Relaxed surfaces of Al2In2Pd7Pt (Pm)

Miller indices refer to the conventional cell with roughly a = 5.5 Å, b = 4.1 Å, c = 8.0 Å, beta = 90.3°. A slab's termination, or an adsorbate's site, needn't be the most stable one. Unless it was free, the lattice is the bulk crystal's, which may come from another functional.

A (001) slab (4 Al, 4 In, 14 Pd and 2 Pt atoms), relaxed in r2SCAN+rVV10 with the first 8 atoms held:
24
Lattice="4.0946 0 0 0 5.5407 0 0 0 29.2041" pbc="T T F"
Pd 2.047 1.803 12.217
Pd 2.047 4.613 12.685
In 0 3.195 13.768
Pd 0 0.55 13.938
Pd 2.047 2.218 15.266
In 2.047 5.117 15.426
Pd 0 3.709 16.495
Pd 0 0.963 16.982
In 2.047 5.518 7.275
Pd 2.047 2.658 7.368
Pd 0 4.154 8.397
Pd 0 1.362 8.836
Al 2.047 2.639 9.798
Pd 2.047 5.308 10.033
Pt 0 3.449 11.025
Al 0 0.502 11.356
Al 2.047 2.254 17.863
Pd 2.047 4.872 18.154
Pt 0 3.013 19.143
Al 0 0.121 19.416
Pd 2.047 1.416 20.374
Pd 2.047 4.181 20.787
Pd 0 0.136 21.846
In 0 2.822 21.929

A (100) slab (4 Al, 4 In, 14 Pd and 2 Pt atoms), relaxed in r2SCAN+rVV10 with the first 10 atoms held:
24
Lattice="4.0946 0 0 0 8.1075 0 0 0 24.7065" pbc="T T F"
Pd 2.047 7.559 10.449
Al 2.047 4.993 10.638
In 0 0.999 11.344
Pt 0 3.73 11.438
Pd 0 6.411 12.004
Pd 2.047 2.157 12.703
Pd 2.047 4.838 13.264
In 2.047 7.554 13.352
Al 0 3.545 14.049
Pd 0 0.984 14.245
Pd 2.047 1.891 7.336
In 2.047 7.238 7.718
Pd 2.047 4.544 8.029
Al 0 3.184 8.564
Pd 0 0.632 8.712
Pd 0 5.907 9.273
Pd 2.047 2.426 9.947
Pd 0 6.147 14.752
Pd 2.047 2.601 15.406
Pd 2.047 7.924 15.988
Al 2.047 5.392 16.268
Pt 0 4.014 16.58
In 0 1.324 17.004
Pd 0 6.668 17.383

A (210) slab (10 Al, 10 In, 35 Pd and 5 Pt atoms), relaxed in r2SCAN+rVV10 with the first 16 atoms held:
60
Lattice="8.1075 0 0 0.2968 9.883 0 0 0 24.1713" pbc="T T F"
Al 3.412 3.428 10.097
Pd 2.627 5.88 10.125
Pd 6.248 2.272 11.808
In 7.406 4.729 11.828
Pd 5.931 7.25 11.755
Al 5.156 9.705 11.777
Pt 4.674 4.677 11.906
Pd 7.717 9.595 11.94
Pd 0.846 6.927 12.233
In 0.851 1.909 12.346
Pd 3.566 1.958 12.273
Pd 1.993 4.36 12.375
Al 3.412 6.821 12.389
Pd 2.627 9.273 12.417
Pd 5.634 0.76 14.047
Al 4.859 3.215 14.07
In 7.644 7.823 7.077
Pd 5.822 0.412 7.287
Pd 6.54 5.33 7.284
Pd 7.609 2.728 7.398
Al 5.065 2.805 7.447
In 1.172 4.895 7.522
Pt 4.942 7.636 7.54
Pd 0.752 0.131 7.647
Pd 2.563 2.427 7.836
Pd 3.866 4.985 7.786
Pd 2.228 7.415 7.753
Al 3.577 9.771 7.876
Pd 5.99 3.845 9.52
Pd 6.554 8.73 9.524
Pt 4.63 1.263 9.63
In 7.392 1.315 9.575
Al 5.175 6.243 9.578
Pd 7.781 6.167 9.596
Pd 0.869 3.563 9.898
In 1.13 8.382 10.005
Pd 1.956 0.948 10.087
Pd 3.846 8.418 10.057
Pd 6.278 5.681 14.096
Pt 4.686 8.107 14.13
In 7.42 8.133 14.161
Pd 7.39 3.075 14.282
Pd 3.596 5.372 14.535
Al 3.074 0.379 14.612
Pd 0.471 0.475 14.587
Pd 2.265 2.798 14.647
In 0.859 5.328 14.602
Pd 1.988 7.797 14.677
Pt 4.376 1.689 16.333
Pd 5.658 4.238 16.347
Al 4.981 6.754 16.276
Pd 6.318 9.122 16.406
Pd 7.504 6.51 16.528
In 7.07 1.754 16.68
Pd 3.599 8.886 16.679
Al 3.16 3.8 16.781
Pd 0.627 3.924 16.781
Pd 1.699 1.322 16.893
Pd 2.452 6.201 16.886
In 0.892 8.708 17.088

A (013) slab (10 Al, 10 In, 35 Pd and 5 Pt atoms), relaxed in r2SCAN+rVV10 with the first 12 atoms held:
60
Lattice="5.5407 0 0 -0.4343 14.7117 0 0 0 23.952" pbc="T T F"
Pd 1.369 8.274 11.677
Pt 3 5.92 11.825
In 2.76 10.837 11.845
Pd 3.709 1.044 11.869
Al 2.269 3.493 11.863
Pd 0.116 10.93 11.987
Pd 1.783 13.37 11.969
Pd 4.882 3.655 12.11
Al 0.057 6.098 12.096
Pd 4.179 8.531 12.067
In 4.682 13.458 12.103
Pd 0.963 1.313 12.275
In 3.236 2.918 7.22
Pd 1.849 0.42 7.399
In 5.113 5.669 7.421
Pd 3.708 7.97 7.432
Pt 2.972 12.735 7.394
Pd 4.652 0.594 7.531
Pd 2.267 5.546 7.54
Al 2.197 10.374 7.48
Pd 0.516 3.134 7.576
Pd 4.947 10.521 7.592
Al 0.014 12.996 7.623
Pd 0.962 8.174 7.81
Pd 1.342 11.714 9.49
Pd 3.759 4.465 9.6
Al 2.26 6.924 9.63
Pt 3.019 9.335 9.605
In 2.787 14.287 9.611
Pd 2.211 2.119 9.723
In 5.096 2.154 9.84
Pd 4.879 7.051 9.848
Al 0.05 9.525 9.836
Pd 4.172 11.947 9.818
Pd 0.122 14.361 9.79
Pd 0.985 4.738 10.006
Pd 1.351 4.851 13.949
Al 2.263 0.081 14.119
Pt 3.007 2.529 14.082
In 2.78 7.428 14.105
Pd 3.271 12.34 14.126
Pd 0.119 7.481 14.233
Pd 1.776 9.936 14.16
Pd 4.86 0.235 14.324
Al 0.056 2.667 14.331
Pd 4.139 5.116 14.329
In 4.655 10.027 14.352
Pd 0.535 12.582 14.453
Pd 1.37 1.451 16.145
Al 1.871 11.333 16.303
Pt 2.474 13.797 16.326
Pd 0.066 4.049 16.419
Pd 1.811 6.454 16.372
Pd 3.226 9 16.4
Pd 4.169 1.594 16.508
In 2.773 3.925 16.524
Pd 0.497 9.179 16.542
Al -0.256 13.978 16.476
Pd 4.459 11.608 16.57
In 4.631 6.667 16.722

A (001) slab (2 Al, 2 In, 7 Pd and 1 Pt atoms), relaxed in RPBE with the first 6 atoms held:
12
Lattice="4.1662 0 0 0 5.6957 0 0 0 21.2395" pbc="T T F"
In 2.083 0.047 6.019
Pd 2.083 2.785 6.078
Pd 0 4.329 7.166
Pd 0 1.47 7.702
Al 2.083 2.838 8.533
Pd 2.083 5.488 8.843
Pt 0 3.595 9.839
Al 0 0.557 10.163
Pd 2.083 1.941 11.077
Pd 2.083 4.783 11.536
Pd 0 0.628 12.631
In 0 3.378 12.7

A (001) slab with O added as an adsorbate (4 Al, 4 In, 1 O, 14 Pd and 2 Pt atoms), relaxed in RPBE with the first 12 atoms held:
25
Lattice="4.1662 5.6957 0 -4.1662 5.6957 0 0 0 21.2395" pbc="T T F"
In 0 3.304 6.026
In 0 8.999 6.026
Pd 0 0.56 6.073
Pd 0 6.255 6.073
Pd -2.083 4.714 7.196
Pd 2.083 4.714 7.196
Pd -2.083 7.556 7.708
Pd 2.083 7.556 7.708
Al 0 0.479 8.524
Al 0 6.174 8.524
Pt 0 3.549 8.873
Pt 0 9.244 8.873
Pd 2.067 5.446 9.874
Pd -2.073 5.461 9.88
Al -2.08 8.48 10.152
Al 2.079 8.484 10.158
Pd 0.017 1.43 11.042
Pd 0.015 7.119 11.051
Pd 0.046 10.016 11.54
Pd 0.004 4.269 11.569
Pd 2.029 8.355 12.637
Pd -1.987 8.529 12.625
In 2.095 5.689 12.695
In -2.177 5.87 12.753
O -1.095 4.249 13.518

A (001) slab with O added as an adsorbate (4 Al, 4 In, 1 O, 14 Pd and 2 Pt atoms), relaxed in RPBE with the first 12 atoms held:
25
Lattice="4.1662 5.6957 0 -4.1662 5.6957 0 0 0 21.2395" pbc="T T F"
In -2.083 5.743 6.019
In 2.083 5.743 6.019
Pd -2.083 8.481 6.078
Pd 2.083 8.481 6.078
Pd 0 4.329 7.166
Pd 0 10.025 7.166
Pd 0 1.47 7.702
Pd 0 7.166 7.702
Al -2.083 8.534 8.533
Al 2.083 8.534 8.533
Pd -2.083 5.488 8.843
Pd 2.083 5.488 8.843
Pt -0.012 3.579 9.845
Pt 0.025 9.288 9.84
Al -0.005 0.527 10.172
Al 0.004 6.215 10.163
Pd -2.097 7.6 11.039
Pd 2.062 7.612 11.051
Pd 2.033 4.73 11.507
Pd -2.131 4.768 11.554
Pd -0.123 0.514 12.649
Pd 0.058 6.38 12.633
In 0.084 3.172 12.719
In -0.038 9.048 12.697
O -0.999 4.795 13.486

A (001) slab with O added as an adsorbate (4 Al, 4 In, 1 O, 14 Pd and 2 Pt atoms), relaxed in RPBE with the first 12 atoms held:
25
Lattice="4.1662 5.6957 0 -4.1662 5.6957 0 0 0 21.2395" pbc="T T F"
In 0 3.304 6.026
In 0 8.999 6.026
Pd 0 0.56 6.073
Pd 0 6.255 6.073
Pd -2.083 4.714 7.196
Pd 2.083 4.714 7.196
Pd -2.083 7.556 7.708
Pd 2.083 7.556 7.708
Al 0 0.479 8.524
Al 0 6.174 8.524
Pt 0 3.549 8.873
Pt 0 9.244 8.873
Pd -2.083 5.476 9.89
Pd 2.083 5.476 9.89
Al -2.093 8.488 10.145
Al 2.093 8.488 10.145
Pd 0 7.158 10.99
Pd 0 1.408 11.064
Pd 0 4.23 11.475
Pd 0 10.07 11.594
Pd -2.042 8.432 12.589
Pd 2.042 8.432 12.589
In -2.007 5.719 12.839
In 2.007 5.719 12.839
O 0 5.185 13.494

A (001) slab with CO added as an adsorbate (4 Al, 1 C, 4 In, 1 O, 14 Pd and 2 Pt atoms), relaxed in RPBE with the first 12 atoms held:
26
Lattice="4.1662 5.6957 0 -4.1662 5.6957 0 0 0 21.2395" pbc="T T F"
In -2.083 5.743 6.019
In 2.083 5.743 6.019
Pd -2.083 8.481 6.078
Pd 2.083 8.481 6.078
Pd 0 4.329 7.166
Pd 0 10.025 7.166
Pd 0 1.47 7.702
Pd 0 7.166 7.702
Al -2.083 8.534 8.533
Al 2.083 8.534 8.533
Pd -2.083 5.488 8.843
Pd 2.083 5.488 8.843
Pt 0 3.568 9.841
Pt 0 9.304 9.846
Al 0 0.564 10.153
Al 0 6.209 10.212
Pd -2.047 7.622 11.064
Pd 2.047 7.622 11.064
Pd -2.043 4.779 11.525
Pd 2.043 4.779 11.525
Pd 0 0.585 12.61
In 0 3.316 12.679
In 0 9.107 12.694
Pd 0 6.352 12.872
C 0 6.36 14.815
O 0 6.342 15.971

A (001) slab with CO added as an adsorbate (4 Al, 1 C, 4 In, 1 O, 14 Pd and 2 Pt atoms), relaxed in RPBE with the first 12 atoms held:
26
Lattice="4.1662 5.6957 0 -4.1662 5.6957 0 0 0 21.2395" pbc="T T F"
In -2.083 5.743 6.019
In 2.083 5.743 6.019
Pd -2.083 8.481 6.078
Pd 2.083 8.481 6.078
Pd 0 4.329 7.166
Pd 0 10.025 7.166
Pd 0 1.47 7.702
Pd 0 7.166 7.702
Al -2.083 8.534 8.533
Al 2.083 8.534 8.533
Pd -2.083 5.488 8.843
Pd 2.083 5.488 8.843
Pt -0.02 3.614 9.855
Pt 0.02 9.309 9.855
Al -0.033 0.573 10.139
Al 0.033 6.269 10.139
Pd -2.084 7.676 11.004
Pd 2.083 7.665 11.16
Pd -2.084 4.781 11.637
Pd 2.083 4.877 11.557
Pd 0.108 0.673 12.666
In 0.083 3.391 12.691
Pd -0.109 6.368 12.666
In -0.085 9.086 12.691
C -2.087 5.961 13.478
O -2.083 5.809 14.66

A (001) slab with CO added as an adsorbate (4 Al, 1 C, 4 In, 1 O, 14 Pd and 2 Pt atoms), relaxed in RPBE with the first 12 atoms held:
26
Lattice="4.1662 5.6957 0 -4.1662 5.6957 0 0 0 21.2395" pbc="T T F"
In -2.083 5.743 6.019
In 2.083 5.743 6.019
Pd -2.083 8.481 6.078
Pd 2.083 8.481 6.078
Pd 0 4.329 7.166
Pd 0 10.025 7.166
Pd 0 1.47 7.702
Pd 0 7.166 7.702
Al -2.083 8.534 8.533
Al 2.083 8.534 8.533
Pd -2.083 5.488 8.843
Pd 2.083 5.488 8.843
Pt 0.021 9.277 9.842
Pt -0.029 3.631 9.862
Al -0.019 0.536 10.125
Al 0.025 6.272 10.137
Pd -2.099 7.62 11.004
Pd 2.126 7.656 11.128
Pd 2.126 4.787 11.512
Pd -2.076 4.806 11.744
Pd 0.107 6.3 12.614
Pd -0.016 0.628 12.684
In 0.104 3.354 12.696
In -0.086 8.972 12.665
C -2.449 5.754 13.571
O -2.063 5.749 14.687
